Relaxed structures: amorphous La50Hf39Zr11 oxide

A learned potential made each cell by melting and quenching, and DFT then relaxed it at 0 K.

A cell of the glass, with its volume free (Hf14La18O63Zr4), relaxed in r2SCAN+rVV10:
99
Lattice="11.3326 0 0 0 11.3326 0 0 0 11.3326" pbc="T T T"
O 8.407 0.568 0.063
O 0.143 0.901 0.269
O 5.71 2.259 0.432
O 2.301 8.256 0.528
La 6.787 6.624 0.631
Hf 10.232 4.839 0.677
O 0.779 4.112 0.885
O 9.072 6.528 0.884
Hf 6.593 0.522 1.065
O 4.9 8.106 1.277
O 7.192 9.865 1.292
O 10.006 10.043 1.252
Hf 9.944 0.849 1.491
O 9.434 2.954 1.465
O 6.952 4.403 1.53
O 3.118 5.742 1.767
La 4.562 3.742 1.932
O 5.079 11.161 2.201
Zr 3.048 7.688 2.27
O 8.023 1.057 2.57
La 9.899 7.727 2.634
Hf 5.851 9.312 2.729
Hf 7.875 3.162 2.823
O 10.415 5.189 2.946
O 7.162 7.655 2.968
La 1.373 4.694 3.149
O 1.132 7.722 3.128
O 11.001 0.893 3.233
O 5.992 2.547 3.233
O 2.573 2.62 3.389
O 4.059 8.748 3.696
O 5.116 5.686 4.051
O 7.796 4.555 4.322
La 4.777 0.984 4.419
O 9.819 9.319 4.355
O 6.328 10.29 4.431
Hf 1.147 1.561 4.511
Zr 6.941 6.395 4.559
La 8.718 0.163 4.68
O 2.346 11.303 4.708
O 9.094 6.709 4.785
La 0.897 9.409 4.814
O 8.95 2.602 4.891
Hf 9.887 4.75 5.037
O 0.228 3.456 5.105
O 2.538 5.216 5.159
O 6.866 1.262 5.812
O 11.255 0.515 5.929
O 5.086 3.159 5.914
Hf 4.427 5.173 5.911
O 6.943 7.928 5.915
La 4.813 9.211 5.944
Zr 9.023 8.34 6.061
Hf 7.305 3.248 6.172
O 11.22 5.725 6.217
O 2.117 2.307 6.368
O 6.457 5.266 6.474
O 2.5 8.995 6.463
Hf 1.435 4.445 6.707
O 8.583 10.289 6.728
O 4.298 0.445 6.806
O 9.056 4.328 6.839
O 4.318 6.989 6.837
O 10.965 8.914 6.836
La 10.229 2.13 7.326
Hf 3.908 2.422 7.452
La 1.953 11.178 7.464
O 3.361 4.378 7.575
O 8.856 7.564 7.921
La 6.593 0.151 8.006
O 7.91 2.333 7.961
Hf 2.745 7.673 8.038
O 5.311 9.336 8.234
O 0.353 3.617 8.274
O 1.482 6.189 8.269
La 6.473 7.099 8.34
Zr 10.055 10.004 8.31
La 10.361 5.871 8.615
O 11.251 0.247 8.743
O 5.325 2.211 8.912
O 2.735 1.618 8.962
O 2.164 9.309 9.111
O 8.367 10.635 9.224
O 3.911 7.124 9.609
O 6.761 5.379 9.924
O 10.275 9.069 10.064
La 7.4 3.272 10.157
O 9.645 4.036 10.256
La 1 2.54 10.412
O 7.164 8.331 10.423
O 5.722 0.008 10.532
Hf 4.175 1.5 10.508
La 4.407 9.329 10.545
La 2.254 5.818 10.787
O 0.028 6.104 10.763
Hf 8.525 9.755 11.003
O 2.997 11.296 11.047
La 0.907 10.026 11.101
O 3.242 3.205 11.207

A cell of the glass, with its volume free (Hf14La18O63Zr4), relaxed in r2SCAN+rVV10:
99
Lattice="11.1381 0 0 0 11.1381 0 0 0 11.1381" pbc="T T T"
O 9.917 6.032 0.097
Hf 10.588 0.49 0.165
O 6.905 6.513 0.168
O 0.742 10.005 0.248
O 3.856 9.684 0.792
Zr 2.6 7.784 0.921
O 6.735 9.198 1.031
La 2.682 0.62 1.239
O 2.997 5.758 1.161
Hf 5.287 5.919 1.241
O 9.452 1.562 1.398
O 0.798 4.342 1.412
La 7.433 0.302 1.455
O 5.393 1.473 1.593
O 6.254 4.026 1.648
O 0.553 7.568 1.585
O 3.219 2.919 1.919
Hf 10.716 5.859 1.967
O 4.495 7.608 2.029
O 9.433 9.247 2.114
O 0.46 0.384 2.312
O 9.394 4.157 2.257
Hf 0.273 9.492 2.418
O 2.279 8.887 2.748
Hf 2.381 4.564 2.772
O 6.605 6.362 2.976
Hf 4.347 9.389 3.037
Hf 5.004 2.82 3.076
Hf 7.68 4.642 3.08
O 4.405 4.785 3.274
O 3.51 0.071 3.395
O 9.338 6.51 3.395
La 10.36 2.088 3.501
La 7.779 8.482 3.613
O 0.929 5.76 3.719
O 6.13 10.173 3.741
O 7.027 2.78 3.775
O 1.404 3.179 4.007
O 8.837 0.179 4.283
O 0.262 9.552 4.445
O 4.217 8.194 4.692
O 4.547 2.301 4.989
O 7.893 5.066 5.053
La 5.344 6.101 5.18
La 1.868 7.926 5.241
La 2.433 0.821 5.316
La 6.799 0.892 5.326
Hf 9.638 6.236 5.42
O 0.035 1.083 5.484
Hf 1.158 4.502 5.555
O 2.997 5.335 5.593
O 9.472 8.299 5.668
Zr 10.064 10.499 5.728
O 10.181 4.108 5.925
O 6.823 7.91 5.927
O 0.313 6.278 6.284
O 2.696 9.897 6.262
O 1.866 3.035 6.679
La 4.919 9.177 6.801
O 8.22 2.048 6.883
Zr 8.14 4.026 6.936
O 8.167 10.306 6.894
O 6.157 4.533 6.953
O 5.327 0.319 7.189
La 4.085 3.499 7.21
O 8.733 6.258 7.267
Hf 8.252 8.348 7.427
O 4.743 6.884 7.587
O 10.864 10.712 7.611
O 1.854 7.749 7.674
La 0.156 1.992 7.908
O 2.455 0.895 8.196
O 2.758 4.958 8.707
La 11.003 6.262 8.775
La 1.423 9.751 8.77
Hf 4.305 0.604 8.946
La 7.787 0.688 8.928
O 5.481 2.355 8.89
O 8.198 4.288 8.926
Zr 3.195 6.85 8.867
O 9.708 8.203 8.884
O 6.849 8.463 9.031
O 3.939 9.65 9.056
La 6.429 5.873 9.154
O 0.1 4.044 9.342
O 9.837 1.552 9.648
O 1.707 7.489 10.217
O 5.854 11.07 10.244
O 4.41 7.289 10.535
O 3.707 1.788 10.565
O 4.954 4.604 10.642
La 2.143 3.743 10.678
Hf 5.415 9.127 10.656
O 8.855 10.579 10.781
O 0.994 1.711 10.905
O 7.413 2.148 10.87
La 9.374 3.585 10.894
Hf 5.533 2.698 10.99
La 8.766 8.226 11.092

A cell of the glass, with its volume free (Hf14La18O63Zr4), relaxed in r2SCAN+rVV10:
99
Lattice="11.3255 0 0 0 11.3255 0 0 0 11.3255" pbc="T T T"
O 0.607 0.564 0.059
Hf 7.371 8.107 0.458
Hf 4.768 5.79 0.635
La 4.676 10.002 0.632
O 9.105 0.411 0.826
O 6.317 0.47 0.857
O 1.304 8.197 0.894
O 3.173 0.735 0.992
La 8.046 4.194 1.04
La 4.996 2.364 1.086
O 3.419 4.101 1.132
La 10.833 10.087 1.137
La 10.702 6.428 1.239
O 9.983 2.807 1.35
O 0.925 4.378 1.481
O 5.443 7.67 1.493
O 7.215 9.626 1.913
O 8.18 7.004 1.974
O 5.857 4.928 2.212
Hf 7.767 0.394 2.413
O 3.58 6.295 2.367
O 7.102 2.359 2.522
O 3.649 10.063 2.676
O 10.573 8.186 2.813
Hf 2.502 4.623 2.917
O 9.841 4.971 2.908
O 0.935 10.772 2.938
Hf 2.614 0.636 3.001
Zr 10.9 3.265 3.044
O 9.293 10.479 3.148
La 2.03 8.272 3.239
O 4.305 1.829 3.251
Zr 8.542 8.537 3.302
O 1.602 2.545 3.398
Hf 5.445 6.717 3.392
O 1.22 6.004 3.538
O 9.681 1.969 4.035
O 6.683 8.08 4.227
O 6.977 0.009 4.415
La 5.849 3.205 4.424
La 5.086 9.951 4.493
O 4.06 7.691 4.568
O 3.375 4.34 4.74
La 10.852 10.533 4.866
O 2.963 11.139 4.854
O 5.93 5.555 4.998
La 10.777 6.268 5.042
O 11.143 3.864 5.074
O 9.154 8.069 5.151
O 0.788 8.492 5.251
Hf 9.36 2.857 5.841
O 8.888 4.835 5.926
O 7.346 2.373 5.972
La 1.716 3.072 5.988
O 0.952 0.831 6.112
La 7.596 6.729 6.288
La 3.861 6.135 6.39
Zr 7.307 0.27 6.526
O 9.349 0.651 6.458
O 5.012 10.896 6.66
Hf 2.837 11.298 6.811
O 3.478 1.892 6.949
O 1.645 6.331 6.974
Hf 0.998 8.242 7.258
O 2.793 9.27 7.327
O 11.009 9.986 7.277
O 10.62 2.729 7.503
O 7.595 9.796 7.547
O 10.371 7.137 7.568
Hf 10.985 0.689 7.813
O 4.918 4.514 7.82
O 5.583 7.14 7.835
O 6.73 1.058 8.294
O 7.874 5.577 8.43
La 5.138 9.375 8.513
O 1.575 0.464 8.564
La 4.901 2.387 8.639
La 9.517 8.897 8.766
La 10.119 4.916 8.986
Hf 6.089 5.573 9.096
O 0.714 8.542 9.291
O 9.95 0.236 9.487
O 4.155 0.161 9.788
La 7.647 0.278 10.214
O 2.991 2.738 10.171
O 0.302 3.169 10.194
O 3.67 8.668 10.311
Hf 2.346 0.89 10.39
O 8.558 2.624 10.39
O 0.707 5.878 10.395
O 6.578 9.451 10.425
Zr 1.986 7.611 10.471
O 3.273 5.871 10.56
O 5.692 4.16 10.685
O 6.333 6.635 10.79
Hf 10.306 1.857 10.999
Hf 1.841 4.293 11.008
O 9.288 5.489 10.991
O 9.266 8.606 11.159

A cell of the glass, with its volume free (Hf14La18O63Zr4), relaxed in r2SCAN+rVV10:
99
Lattice="11.2666 0 0 0 11.2666 0 0 0 11.2666" pbc="T T T"
O 5.069 7.083 0.032
O 3.547 2.008 0.062
La 0.215 6.374 0.334
Hf 2.409 3.634 0.386
O 0.6 11.159 0.468
O 7.519 8.732 0.568
O 10.502 3.868 0.7
O 2.129 7.63 0.767
O 10.784 8.628 0.849
O 3.223 10.377 0.889
O 5.848 0.39 1.109
O 9.283 6.351 1.198
Hf 1.436 9.415 1.202
O 7.653 2.687 1.263
La 10.727 1.538 1.504
O 8.95 11.089 1.535
O 4.324 3.868 1.606
O 1.737 5.046 1.829
La 3.917 6.533 1.919
O 1.698 2.475 2.01
Zr 7.423 0.943 2.197
La 3.672 1.083 2.218
O 6.568 5.282 2.378
La 8.951 8.474 2.358
La 8.833 4.445 2.626
O 5.456 8.045 3.023
O 1.46 9.162 3.154
Hf 5.361 3.879 3.377
O 5.815 1.818 3.512
Hf 1.626 3.919 3.59
O 0.185 1.024 3.731
O 8.872 2.059 3.659
O 10.881 3.889 3.821
O 9.082 6.612 3.93
O 3.456 3.079 4.11
O 10.293 9.563 4.12
O 7.46 11.163 4.113
O 4.635 5.505 4.343
O 2.928 11.248 4.267
La 5.221 9.723 4.429
Hf 0.925 10.58 4.437
O 1.938 5.703 4.469
O 6.97 3.917 4.723
La 6.818 6.554 4.716
La 11.197 7.042 4.936
Hf 7.265 1.813 5.144
Hf 10.471 2.243 5.077
O 7.309 8.831 5.293
Hf 8.873 10.192 5.428
O 1.087 2.837 5.744
O 4.539 7.886 5.847
La 3.512 1.565 5.923
Zr 3.476 6.139 5.929
O 10.29 0.376 6.038
O 8.776 2.579 6.288
O 1.273 9.958 6.263
O 5.764 2.111 6.431
O 1.863 7.407 6.508
O 4.909 10.792 6.624
O 9.656 8.74 6.657
O 7.734 0.159 6.778
O 10.835 5.887 6.811
O 7.786 6.256 7.067
O 2.278 4.809 7.366
O 4.779 5.565 7.445
La 6.651 4.072 7.681
La 3.392 9.195 7.703
O 2.221 1.516 7.822
Hf 1.23 3.17 7.822
La 7.107 8.649 7.751
Hf 11.255 9.547 7.771
Hf 9.143 1.269 8.017
O 10.575 2.756 8.022
Hf 1.223 6.394 8.145
Zr 5.873 0.607 8.205
Zr 9.43 6.305 8.253
O 9.971 10.77 8.592
O 7.459 2.028 8.757
O 11.072 7.767 8.763
O 4.923 2.208 8.901
O 5.292 8.066 8.918
O 2.741 7.262 9.039
O 1.516 9.884 8.994
O 4.343 10.803 9.281
O 8.746 4.752 9.409
O 0.07 5.205 9.38
O 8.482 7.707 9.4
O 7.048 10.51 9.39
Hf 4.435 6.234 9.48
O 5.997 4.899 9.843
La 2.283 0.548 10.001
Hf 10.249 3.471 10.046
O 1.165 2.909 10.082
O 9.659 1.578 10.214
O 3.16 5.088 10.577
La 9.162 10.096 10.663
La 5.769 2.808 10.937
La 5.346 9.581 11.063
La 7.371 6.425 11.162

A cell of the glass, with its volume free (Hf14La18O63Zr4), relaxed in r2SCAN+rVV10:
99
Lattice="11.3515 0 0 0 11.3515 0 0 0 11.3515" pbc="T T T"
La 10.81 10.691 0.224
Hf 7.495 0.029 0.369
O 7.061 9.432 0.402
O 3.972 8.802 0.53
Hf 1.774 2.144 0.62
O 0.249 6.522 0.806
Zr 10.579 4.644 0.877
Zr 8.355 7.488 1.03
O 3.828 2.854 1.139
O 1.504 4.142 1.211
O 8.801 5.623 1.293
O 5.723 0.241 1.38
O 6.31 7.294 1.463
O 2.904 0.6 1.638
La 1.829 8.061 1.559
O 3.32 6.017 1.727
O 8.907 11.178 1.678
O 6.352 2.839 1.829
O 0.61 1.689 2.252
O 9.369 3.027 2.259
La 5.545 5.265 2.373
Hf 4.651 1.404 2.515
O 11.194 9.915 2.527
La 5.253 9.314 2.602
O 9.111 8.086 2.911
Hf 2.089 4.835 3.029
O 11.156 4.811 2.973
O 2.916 9.194 3.12
Hf 7.74 2.633 3.363
Hf 9.252 10.111 3.421
Hf 10.953 2.837 3.561
La 1.683 11.248 3.565
O 1.596 6.647 3.666
O 3.867 4.257 3.807
O 4.488 11.183 3.835
O 5.179 7.267 4.031
O 8.444 0.703 4.072
O 5.846 1.934 4.134
O 7.285 9.538 4.087
O 7.152 4.346 4.211
La 10.624 6.715 4.206
O 1.255 3.633 4.641
O 0.027 1.286 4.907
O 9.455 3.011 4.975
La 3.032 7.951 5.016
O 2.765 1.33 5.341
O 10.078 10.239 5.288
La 6.392 11.303 5.345
La 6.961 7.31 5.38
La 4.902 3.429 5.69
O 9.006 6.005 5.707
O 1.964 10.048 5.661
Zr 9.472 0.916 5.95
O 0.682 7.486 6.092
Hf 8.23 4.192 6.179
O 7.502 2.16 6.255
Hf 1.212 2.304 6.327
O 4.813 9.602 6.283
O 6.442 5.047 6.637
Zr 3.361 11.154 6.641
O 3.756 6.9 6.973
O 2.99 3.558 7.114
La 0.212 9.495 7.068
O 4.904 1.155 7.236
O 8.181 11.102 7.164
O 0.328 3.893 7.31
La 1.695 5.706 7.342
O 10.787 1.369 7.399
O 6.642 7.807 7.608
O 2.171 1.024 7.873
Hf 4.674 8.384 7.988
O 8.385 3.796 8.2
O 3.028 9.711 8.231
La 7.055 1.479 8.457
O 10.386 8.242 8.59
Hf 3.53 2.328 8.693
La 6.602 5.424 9.003
La 10.53 3.16 9.133
O 5.338 3.33 9.054
La 8.225 9.079 9.066
O 1.547 6.506 9.449
O 5.556 9.514 9.535
O 4.655 6.934 9.592
O 2.375 3.228 10.056
O 8.721 11.131 10.121
O 4.373 1.226 10.21
O 10.352 5.35 10.217
Hf 11.184 7.269 10.251
O 7.42 7.17 10.353
La 3.111 10.549 10.465
O 1.258 0.58 10.792
O 7.168 1.852 10.771
La 3.014 5.317 10.918
O 1.018 9 10.88
Hf 5.62 8.064 10.973
Hf 5.454 2.796 11.214
O 9.677 8.465 11.179
O 11.045 2.863 11.299
O 5.463 4.803 11.253

A cell of the glass, with its volume free (Hf14La18O63Zr4), relaxed in r2SCAN+rVV10:
99
Lattice="11.327 0 0 0 11.327 0 0 0 11.327" pbc="T T T"
O 4.647 2.311 0.006
Zr 2.746 3.376 0.071
La 8.26 0.307 0.308
O 7.774 5.017 0.344
Hf 6.066 3.863 0.396
La 3.877 11.239 0.378
La 10.263 4.056 0.506
Hf 0.355 9.324 0.468
La 8.659 7.457 0.648
O 10.725 11.211 0.673
O 7.109 2.343 1.267
O 4.269 9.233 1.612
O 6 11.08 1.576
O 7.928 9.426 1.746
O 1.834 10.088 1.698
O 2.068 3.522 1.891
O 6.155 7.215 1.892
O 10.106 5.933 2.079
O 3.046 6.946 2.068
La 0.829 1.099 2.172
O 5.441 4.427 2.235
O 10.414 8.768 2.194
O 10.54 2.871 2.496
O 3.887 1.166 2.645
Hf 6.06 9.111 2.576
Hf 6.055 1.374 2.81
Zr 4.594 6.115 2.967
Hf 2.774 8.881 3.075
La 7.786 5.038 3.161
O 7.859 0.389 3.361
Hf 9.097 9.984 3.392
Hf 10.611 7.212 3.532
O 10.515 0.025 3.671
O 7.005 2.881 3.933
O 1.168 8.003 3.879
O 8.611 7.06 3.972
O 4.646 8.149 3.993
La 1.564 4.084 4.13
O 1.354 1.589 4.333
La 9.288 2.125 4.3
O 7.203 9.352 4.392
O 2.718 10.316 4.448
O 6.035 5.787 4.567
Hf 3.27 0.917 4.66
O 3.325 5.813 4.651
O 5.328 0.996 4.778
O 11.318 5.888 4.923
O 9.911 8.943 4.996
O 8.888 4.338 5.145
O 3.324 2.925 5.434
La 5.568 3.463 5.671
Hf 8.13 7.936 5.785
Zr 4.734 6.907 5.871
La 0.165 11.172 5.883
O 0.236 3.472 6.105
La 6.833 11.159 6.142
La 1.364 7.449 6.213
O 9.194 0.786 6.267
Zr 10.207 4.935 6.525
O 2.533 0.533 6.619
O 6.418 7.461 6.869
O 3.475 8.019 6.908
O 4.723 5.207 7.059
O 9.15 6.766 7.058
O 8.049 9.413 7.218
O 0.676 9.374 7.258
O 6.261 1.995 7.402
La 1.937 2.603 7.483
O 5.38 10.123 7.5
O 0.362 6.009 7.802
O 9.173 4.062 8.064
O 0.22 1.253 8.212
La 3.037 10.133 8.159
La 8.818 1.787 8.377
Hf 6.135 8.617 8.646
La 9.882 8.993 8.613
O 3.554 3.288 9.044
Hf 4.392 5.153 9.02
La 7.929 5.683 9.104
Hf 5.318 1.925 9.223
O 2.757 6.266 9.242
O 3.902 0.576 9.371
O 5.581 6.747 9.384
O 9.591 11.117 9.45
O 6.15 3.938 9.588
O 7.792 8.128 9.679
Hf 0.755 6.124 9.77
O 6.962 1.023 9.901
O 4.654 9.233 9.967
Hf 0.058 0.687 10.136
O 1.177 10.289 10.152
O 10.08 6.034 10.267
O 9.898 2.128 10.617
O 1.079 4.356 10.582
O 10.046 8.778 10.848
O 1.271 7.612 11.067
O 1.674 1.601 11.176
O 4.211 4.967 11.211
La 3.76 7.462 11.19
